Relaxed surfaces of Fe5Ni4 (I4/mmm)

Miller indices refer to the conventional cell with roughly a = 7.5 Å, c = 3.6 Å. A slab's termination, or an adsorbate's site, needn't be the most stable one. Unless it was free, the lattice is the bulk crystal's, which may come from another functional.

A (301) slab (30 Fe and 24 Ni atoms, net moment 104.6 μB), relaxed in r2SCAN:
54
Lattice="7.6032 0 0 3.9203 6.5146 0 0 0 24.517" pbc="T T F"
Fe 8.914 5.039 6.961
Fe 1.38 0.78 7.115
Fe 5.044 2.852 7.074
Ni 3.837 0.687 7.186
Fe 6.381 0.735 7.167
Ni 2.567 2.933 7.186
Ni 7.634 2.893 7.164
Ni 6.415 5.049 7.164
Fe 3.92 5.088 7.167
Fe 6.355 3.593 9.088
Fe 2.561 1.448 9.182
Ni 5.115 1.452 9.183
Ni 7.635 1.456 9.177
Ni 3.882 3.634 9.183
Fe 8.959 3.599 9.15
Ni 5.184 5.791 9.177
Fe 7.703 5.821 9.15
Fe 10.267 5.805 9.235
Ni 5.047 0.007 11.229
Fe 3.803 2.15 11.195
Fe 6.396 2.124 11.219
Ni 8.901 2.174 11.241
Ni 2.608 4.321 11.229
Fe 5.118 4.385 11.219
Ni 6.453 6.505 11.241
Fe 11.514 6.509 11.242
Fe 7.702 4.354 11.258
Fe 1.208 0.683 13.259
Fe 3.792 0.652 13.298
Ni 6.302 0.716 13.288
Fe 2.514 2.913 13.298
Fe 5.107 2.887 13.322
Ni 7.612 2.863 13.276
Ni 3.863 5.03 13.288
Ni 6.378 5.046 13.276
Fe 8.92 5.043 13.275
Ni 5.028 1.403 15.334
Ni 3.795 3.585 15.334
Fe 6.348 3.589 15.335
Ni 8.878 3.581 15.34
Fe 10.166 5.747 15.282
Ni 7.646 5.761 15.34
Fe 2.555 1.444 15.429
Fe 7.554 1.438 15.367
Fe 5.127 5.731 15.367
Ni 6.343 2.104 17.331
Ni 5.073 4.35 17.331
Ni 8.879 2.144 17.353
Fe 3.866 2.186 17.443
Fe 7.53 4.257 17.402
Fe 10.133 4.302 17.35
Ni 6.415 6.502 17.353
Fe 8.911 6.464 17.35
Fe 11.519 6.512 17.556

A (110) slab (10 Fe and 8 Ni atoms, net moment 35.4 μB), relaxed in r2SCAN:
18
Lattice="3.6397 0 0 1.8198 5.2917 0 0 0 22.9825" pbc="T T F"
Fe 1.82 1.633 7.114
Fe 3.64 3.658 7.114
Ni 0 0 7.166
Fe 1.82 0 8.829
Ni 3.64 1.799 8.838
Ni 1.82 3.493 8.838
Ni 0 0 10.613
Fe 1.82 1.724 10.57
Fe 3.64 3.568 10.57
Ni 1.82 0 12.369
Fe 3.64 1.724 12.413
Fe 1.82 3.568 12.413
Ni 1.82 1.799 14.144
Ni 3.64 3.493 14.144
Fe 0 0 14.153
Ni 1.82 0 15.816
Fe 3.64 1.633 15.868
Fe 1.82 3.658 15.868

A (211) slab (25 Fe and 20 Ni atoms, net moment 87.9 μB), relaxed in r2SCAN with the first 15 atoms held:
45
Lattice="5.5959 0 0 -1.7755 7.393 0 0 0 25.6624" pbc="T T F"
Fe -0.143 6.55 11.149
Ni 1.087 1.605 11.187
Fe 0.448 4.031 11.202
Fe 4.412 2.404 12.005
Ni 3.82 4.876 11.997
Ni 3.229 7.324 12.013
Fe 2.78 0.776 12.809
Ni 2.142 3.202 12.824
Fe 1.597 5.65 12.862
Fe 0.448 1.56 13.612
Ni -0.097 4.009 13.65
Fe -0.735 6.434 13.665
Ni 3.82 2.335 14.477
Fe 3.229 4.807 14.469
Ni 2.637 7.28 14.461
Ni 0.526 0.194 7.245
Ni -0.063 2.579 7.199
Fe -0.638 5.193 7.205
Fe 3.923 0.827 7.915
Fe 3.348 3.337 7.855
Ni 2.718 5.785 7.976
Fe 1.672 1.676 8.704
Fe 1.038 4.172 8.651
Ni 0.495 6.636 8.714
Ni 4.986 2.503 9.545
Fe 5.572 0.049 9.561
Ni -1.174 4.937 9.552
Fe 2.181 5.77 10.347
Ni 3.317 0.809 10.384
Fe 2.773 3.256 10.386
Fe 2.208 0.64 15.3
Fe 1.598 3.174 15.304
Ni 0.972 5.588 15.294
Fe -0.108 1.444 16.098
Fe -0.731 3.948 16.065
Ni -1.271 6.392 16.107
Ni 3.242 2.249 16.917
Fe 2.06 7.158 16.92
Ni 2.632 4.728 17.011
Ni 1.617 0.55 17.671
Fe 0.408 5.489 17.731
Fe 1.145 3.003 17.866
Ni 5.013 1.414 18.36
Fe 4.345 3.784 18.448
Fe 3.734 6.398 18.461

A (411) slab (35 Fe and 28 Ni atoms, net moment 122.3 μB), relaxed in r2SCAN with the first 21 atoms held:
63
Lattice="7.6032 0 0 1.0694 8.2528 0 0 0 25.0205" pbc="T T F"
Fe 4.884 6.153 10.819
Ni 2.376 6.142 10.874
Fe 7.471 6.195 10.854
Fe 6.191 4.001 11.418
Ni 3.683 4.054 11.398
Fe 1.175 4.043 11.453
Ni 2.447 1.938 11.943
Fe 4.99 1.944 11.948
Ni 7.532 1.95 11.953
Fe 2.271 8.097 12.443
Fe 4.858 8.139 12.478
Ni 7.366 8.086 12.498
Fe 3.577 5.945 13.043
Ni 1.069 5.998 13.022
Fe 6.165 5.987 13.078
Fe 2.376 3.888 13.572
Ni 4.919 3.894 13.578
Ni 7.437 3.881 13.567
Fe 1.175 1.83 14.102
Ni 3.683 1.777 14.123
Fe 6.191 1.788 14.067
Ni 3.767 4.211 7.186
Fe 6.288 4.544 7.198
Ni 1.296 4.315 7.258
Fe 2.463 2.215 7.526
Fe 5.103 2.26 7.677
Ni 7.55 2.328 7.678
Fe 6.439 0.125 8.169
Ni 1.283 0.232 8.217
Fe 3.842 0.172 8.198
Fe 3.597 6.341 8.56
Ni 1.097 6.326 8.71
Ni 6.15 6.381 8.713
Fe 7.475 4.234 9.208
Ni 4.98 4.241 9.261
Fe 2.494 4.271 9.257
Fe 1.191 2.065 9.789
Fe 3.762 2.109 9.838
Ni 6.274 2.118 9.798
Ni 5.054 0.009 10.336
Fe 7.577 0.01 10.318
Ni 3.616 8.236 10.325
Fe 3.581 7.925 14.729
Fe 8.586 7.927 14.685
Ni 6.058 7.951 14.656
Ni 2.305 5.833 15.185
Ni 4.826 5.835 15.165
Fe 7.392 5.822 15.201
Ni 1.088 3.687 15.727
Fe 3.593 3.714 15.661
Fe 6.167 3.71 15.717
Ni 2.506 1.604 16.342
Fe 4.988 1.56 16.295
Fe 7.618 1.599 16.49
Ni 2.318 7.728 16.777
Ni 7.391 7.765 16.758
Fe 4.894 7.725 16.877
Fe 3.521 5.649 17.315
Ni 6.061 5.618 17.274
Fe 0.938 5.712 17.341
Fe 2.155 3.507 17.814
Fe 4.727 3.545 17.81
Ni 7.315 3.628 17.778

A (411) slab (35 Fe and 28 Ni atoms, net moment 122.5 μB), relaxed in r2SCAN:
63
Lattice="7.6032 0 0 1.0694 8.2528 0 0 0 24.9861" pbc="T T F"
Fe 2.379 4.529 7.221
Fe 5.05 4.518 7.242
Ni 7.531 4.505 7.227
Fe 1.162 2.451 7.582
Ni 6.271 2.423 7.721
Ni 3.737 2.485 7.698
Fe 5.009 0.355 7.983
Ni 2.534 0.414 8.213
Fe 7.611 0.368 8.182
Ni 4.961 6.536 8.65
Fe 7.478 6.513 8.611
Fe 2.481 6.54 8.686
Ni 1.226 4.411 9.28
Ni 3.719 4.413 9.264
Fe 6.26 4.428 9.266
Fe 2.459 2.305 9.738
Fe 5.065 2.308 9.772
Ni 7.59 2.277 9.807
Fe 3.817 0.147 10.303
Fe 6.373 0.148 10.348
Ni 1.286 0.192 10.333
Ni 1.125 6.315 10.86
Fe 3.67 6.348 10.854
Ni 6.205 6.327 10.864
Ni 4.984 4.207 11.423
Fe 7.497 4.214 11.375
Fe 2.483 4.272 11.413
Ni 6.295 2.109 11.944
Fe 1.201 2.057 11.977
Fe 3.789 2.104 12
Fe 0 0 12.493
Ni 2.549 0.012 12.497
Ni 6.124 8.241 12.489
Ni 2.377 6.144 13.042
Fe 4.883 6.149 12.986
Fe 7.472 6.196 13.009
Fe 1.176 4.039 13.611
Ni 3.688 4.045 13.563
Fe 6.19 3.98 13.573
Ni 2.468 1.926 14.122
Fe 5.002 1.905 14.132
Ni 7.547 1.938 14.126
Fe 2.3 8.105 14.638
Fe 4.856 8.105 14.683
Ni 7.386 8.061 14.653
Fe 3.608 5.944 15.214
Fe 6.213 5.948 15.248
Ni 1.083 5.976 15.179
Fe 2.413 3.825 15.72
Ni 4.954 3.84 15.722
Ni 7.447 3.842 15.706
Ni 3.712 1.717 16.336
Fe 6.192 1.713 16.3
Fe 1.195 1.74 16.376
Ni 6.138 7.839 16.773
Fe 1.062 7.885 16.804
Fe 3.664 7.898 17.003
Ni 2.402 5.83 17.266
Ni 4.935 5.767 17.288
Fe 7.511 5.802 17.405
Fe 3.623 3.735 17.744
Ni 1.141 3.748 17.759
Fe 6.294 3.724 17.765

A (211) slab (25 Fe and 20 Ni atoms, net moment 88 μB), relaxed in r2SCAN:
45
Lattice="5.5959 0 0 -1.7755 7.393 0 0 0 25.7076" pbc="T T F"
Fe 2.196 1.868 7.166
Fe 1.089 6.666 7.231
Ni 1.626 4.273 7.323
Fe -0.721 5.159 7.861
Ni 0.606 0.214 7.962
Ni -0.026 2.65 7.991
Fe 3.982 0.944 8.703
Fe 3.376 3.449 8.745
Ni 2.745 5.902 8.756
Fe 0.99 4.223 9.549
Fe 1.637 1.703 9.593
Ni 0.483 6.653 9.556
Fe -0.015 0.071 10.387
Ni 4.988 2.523 10.408
Ni 4.393 4.98 10.399
Ni 3.316 0.827 11.201
Fe 2.181 5.807 11.184
Fe 2.767 3.281 11.254
Ni 1.081 1.618 12.042
Fe -0.147 6.567 11.997
Fe 0.438 4.045 12.058
Ni 3.821 4.88 12.842
Fe 4.412 2.404 12.854
Ni 3.228 7.32 12.865
Fe 2.79 0.762 13.65
Ni 2.148 3.189 13.665
Fe 1.6 5.633 13.71
Fe 0.461 1.526 14.454
Ni -0.087 3.98 14.506
Fe -0.728 6.393 14.523
Ni 3.837 2.284 15.3
Fe 3.243 4.736 15.321
Ni 2.656 7.22 15.309
Fe 1.591 3.104 16.115
Fe 2.238 0.584 16.159
Ni 0.97 5.547 16.152
Fe -0.147 1.358 16.963
Fe -0.753 3.863 17.005
Ni -1.292 6.298 16.952
Ni 3.254 2.157 17.717
Ni 2.623 4.593 17.746
Fe 2.174 7.041 17.846
Ni 1.603 0.535 18.385
Fe 1.033 2.939 18.541
Fe 0.364 5.534 18.477

A (101) slab (20 Fe and 16 Ni atoms, net moment 70 μB), relaxed in r2SCAN with the first 12 atoms held:
36
Lattice="5.5959 0 0 0.5918 5.5645 0 0 0 26.1649" pbc="T T F"
Fe 0.448 0.403 11.411
Ni 4.412 2.279 11.431
Ni 2.733 4.146 11.431
Ni 3.82 0.092 12.529
Fe 2.188 1.968 12.549
Ni 0.495 3.789 12.529
Fe 5.452 1.621 13.616
Fe 3.82 3.436 13.616
Fe 2.188 5.25 13.616
Ni 3.229 1.215 14.704
Ni 1.55 3.082 14.704
Fe 5.452 4.903 14.684
Fe 3.95 1.888 7.21
Fe 2.295 3.728 7.21
Fe 5.989 5.386 7.206
Fe 1.553 1.397 8.015
Ni 5.603 3.286 8.182
Ni 3.861 5.224 8.182
Ni 5 1.132 9.279
Fe 3.368 3.029 9.3
Ni 1.655 4.852 9.279
Fe 2.763 0.755 10.324
Fe 1.043 2.668 10.324
Fe 4.999 4.496 10.358
Fe 1.008 0.906 15.822
Ni 4.914 2.729 15.794
Ni 3.233 4.598 15.794
Fe 2.687 2.416 16.842
Fe 4.264 0.534 16.874
Fe 0.982 4.183 16.874
Ni 2.038 0.151 17.953
Ni 0.366 2.011 17.953
Fe 4.314 3.879 18.11
Ni 3.704 1.644 18.897
Ni 2.026 3.509 18.897
Fe 6.076 5.464 19.02

A (312) slab (40 Fe and 32 Ni atoms, net moment 140.6 μB), relaxed in r2SCAN with the first 30 atoms held:
72
Lattice="5.5959 0 0 -2.3673 12.6251 0 0 0 25.2416" pbc="T T F"
Ni 5.004 2.427 10.461
Ni 0.495 6.627 10.47
Fe 1.597 10.872 10.457
Ni 3.325 0.624 10.945
Ni 4.412 4.824 10.954
Fe -0.143 9.004 10.958
Fe 3.82 7.251 11.429
Fe -0.735 11.484 11.398
Fe 2.78 3.017 11.46
Ni 1.087 1.253 11.913
Fe 2.188 5.498 11.899
Ni 3.229 9.677 11.904
Fe 0.448 3.629 12.401
Ni 1.55 7.874 12.388
Ni 2.637 12.075 12.397
Fe -0.143 6.11 12.84
Fe 4.412 1.877 12.872
Fe 1.005 10.268 12.903
Fe 2.78 0.124 13.342
Ni 3.82 4.303 13.346
Ni -0.688 8.504 13.356
Ni 2.142 2.5 13.83
Ni 3.229 6.701 13.84
Fe -1.327 10.88 13.844
Fe 0.448 0.736 14.283
Fe 1.597 4.894 14.345
Fe 2.637 9.127 14.314
Ni -0.097 3.13 14.798
Fe 1.005 7.375 14.785
Ni 2.045 11.554 14.789
Fe 2.142 2.446 7.164
Fe 3.312 6.372 7.232
Fe -1.299 11.021 7.277
Ni 0.593 0.661 7.712
Ni 1.632 4.759 7.713
Fe 2.783 8.962 7.677
Fe 1.074 7.172 8.045
Ni -0.006 2.996 8.137
Ni 2.117 11.349 8.134
Fe 3.925 1.128 8.444
Fe 0.422 9.615 8.454
Fe -0.569 5.407 8.589
Ni -1.144 7.801 8.941
Fe 3.387 3.626 8.962
Ni -0.096 12.008 9.052
Fe 1.662 1.765 9.534
Ni 2.746 6.012 9.512
Ni -1.763 10.192 9.506
Fe 5.556 0.034 9.985
Fe 1.048 4.231 9.998
Fe 2.172 8.391 10.022
Ni 3.843 1.316 15.259
Fe -0.709 5.517 15.293
Ni 0.38 9.743 15.262
Fe 3.258 3.701 15.702
Fe -1.326 7.973 15.699
Fe -0.147 12.133 15.768
Ni 2.629 6.123 16.196
Ni -1.868 10.356 16.229
Fe 1.558 1.939 16.262
Fe 5.456 0.138 16.745
Ni 0.983 4.341 16.687
Ni 2.042 8.501 16.717
Fe 4.92 2.603 17.202
Fe 1.572 10.817 17.189
Fe 0.533 6.714 17.303
Ni 4.358 4.985 17.545
Ni 3.284 0.794 17.603
Fe -0.258 9.181 17.603
Ni 2.714 3.185 17.944
Ni -0.584 11.607 17.945
Fe 3.717 7.31 17.96

A (100) slab (15 Fe and 12 Ni atoms, net moment 53.2 μB), relaxed in r2SCAN with the first 9 atoms held:
27
Lattice="3.6397 0 0 0 7.4836 0 0 0 24.11" pbc="T T F"
Fe 1.82 1.301 10.812
Fe 1.82 3.742 10.812
Fe 1.82 6.183 10.812
Fe 0 0 12.113
Ni 0 2.486 12.067
Ni 0 4.997 12.067
Ni 1.82 1.255 13.298
Fe 1.82 3.742 13.253
Ni 1.82 6.228 13.298
Fe 0 0 7.154
Fe 0 2.494 7.182
Fe 0 4.99 7.182
Ni 1.82 1.259 8.258
Ni 1.82 6.225 8.258
Fe 1.82 3.742 8.368
Fe 0 0 9.528
Ni 0 2.483 9.568
Ni 0 5 9.568
Fe 0 0 14.562
Fe 0 2.446 14.558
Fe 0 5.037 14.558
Ni 1.82 1.249 15.827
Ni 1.82 6.235 15.827
Fe 1.82 3.742 15.926
Fe 0 0 16.914
Ni 0 2.528 16.901
Ni 0 4.955 16.901

A (001) slab (30 Fe and 24 Ni atoms, net moment 105.8 μB), relaxed in r2SCAN:
54
Lattice="7.4836 0 0 0 7.4836 0 0 0 23.2392" pbc="T T F"
Fe 2.447 0 7.044
Fe 5.036 0 7.044
Fe 0 2.447 7.044
Fe 0 5.036 7.044
Fe 0 0 7.248
Ni 2.482 2.482 7.171
Ni 5.002 2.482 7.171
Ni 2.482 5.002 7.171
Ni 5.002 5.002 7.171
Ni 1.256 1.256 8.916
Fe 3.742 1.283 8.874
Ni 6.227 1.256 8.916
Fe 1.283 3.742 8.874
Fe 3.742 3.742 8.938
Fe 6.2 3.742 8.874
Ni 1.256 6.227 8.916
Fe 3.742 6.2 8.874
Ni 6.227 6.227 8.916
Fe 0 0 10.717
Fe 2.442 0 10.714
Fe 5.042 0 10.714
Fe 0 2.442 10.714
Ni 2.487 2.487 10.717
Ni 4.997 2.487 10.717
Fe 0 5.042 10.714
Ni 2.487 4.997 10.717
Ni 4.997 4.997 10.717
Ni 1.255 1.255 12.522
Fe 3.742 1.3 12.525
Ni 6.229 1.255 12.522
Fe 1.3 3.742 12.525
Fe 3.742 3.742 12.522
Fe 6.183 3.742 12.525
Ni 1.255 6.229 12.522
Fe 3.742 6.183 12.525
Ni 6.229 6.229 12.522
Fe 0 0 14.301
Ni 2.485 2.485 14.323
Ni 4.998 2.485 14.323
Ni 2.485 4.998 14.323
Ni 4.998 4.998 14.323
Fe 2.458 0 14.365
Fe 5.025 0 14.365
Fe 0 2.458 14.365
Fe 0 5.025 14.365
Fe 3.742 3.742 15.991
Ni 1.26 1.26 16.068
Ni 6.224 1.26 16.068
Ni 1.26 6.224 16.068
Ni 6.224 6.224 16.068
Fe 3.742 1.295 16.195
Fe 1.295 3.742 16.195
Fe 6.189 3.742 16.195
Fe 3.742 6.189 16.195

A (310) slab (25 Fe and 20 Ni atoms, net moment 87.6 μB), relaxed in r2SCAN with the first 15 atoms held:
45
Lattice="3.6397 0 0 1.8198 11.8326 0 0 0 25.2519" pbc="T T F"
Ni 1.82 1.588 11.06
Ni 3.64 5.527 11.076
Fe 1.82 9.517 11.082
Fe 1.82 3.961 11.803
Fe 0 0 11.854
Fe 3.64 7.871 11.905
Fe 3.64 2.315 12.626
Ni 1.82 6.306 12.633
Ni 3.64 10.245 12.648
Ni 1.82 0.794 13.442
Fe 3.64 4.784 13.449
Ni 1.82 8.688 13.427
Fe 3.64 7.1 14.221
Fe 1.82 11.061 14.17
Fe 1.82 3.138 14.272
Fe 3.64 1.586 7.239
Fe 3.64 9.143 7.166
Fe 1.82 5.528 7.277
Fe 3.64 11.748 7.947
Ni 3.64 3.98 7.964
Ni 1.82 7.866 8.018
Ni 1.82 10.301 8.537
Fe 1.82 2.43 8.654
Ni 3.64 6.356 8.699
Fe 1.82 4.742 9.479
Fe 3.64 8.723 9.457
Fe 3.64 0.797 9.553
Ni 3.64 11.042 10.246
Ni 3.64 3.147 10.308
Fe 1.82 7.061 10.294
Ni 3.64 1.589 14.985
Ni 1.82 5.492 14.997
Fe 3.64 9.437 14.984
Fe 1.82 0.058 15.808
Ni 3.64 3.946 15.794
Ni 1.82 7.861 15.773
Fe 3.64 6.273 16.583
Fe 1.82 2.335 16.676
Fe 1.82 10.161 16.718
Ni 3.64 0.791 17.339
Ni 3.64 8.64 17.291
Fe 1.82 4.686 17.39
Ni 3.64 11.034 17.947
Fe 1.82 7.276 18.037
Ni 3.64 3.175 18.06
